Relaxed crystal structures

EuCuCl4 (Fddd), relaxed in r2SCAN+rVV10:
{"group": "Fddd", "origin": 2, "cell": {"a": 8.1, "b": 11.401, "c": 12.801}, "sites": [["Eu", "8a", 0.125, 0.125, 0.125], ["Cu", "8b", 0.125, 0.125, 0.625], ["Cl", "32h", 0.0736, 0.3238, 0.9934]]}

RbAlCl4 (Fddd), relaxed in r2SCAN+rVV10:
{"group": "Fddd", "origin": 2, "cell": {"a": 8.306, "b": 11.587, "c": 15.847}, "sites": [["Rb", "8a", 0.125, 0.125, 0.125], ["Al", "8b", 0.125, 0.125, 0.625], ["Cl", "32h", 0.028, 0.2679, 0.9509]]}

LiAlCl4 (Cmcm), relaxed in r2SCAN+rVV10:
{"group": "Cmcm", "cell": {"a": 7.053, "b": 10.11, "c": 7.591}, "sites": [["Li", "4a", 0, 0, 0], ["Al", "4c", 0, 0.3611, 0.25], ["Cl", "8f", 0, 0.2478, 0.0135], ["Cl", "8g", 0.2461, 0.4908, 0.25]]}
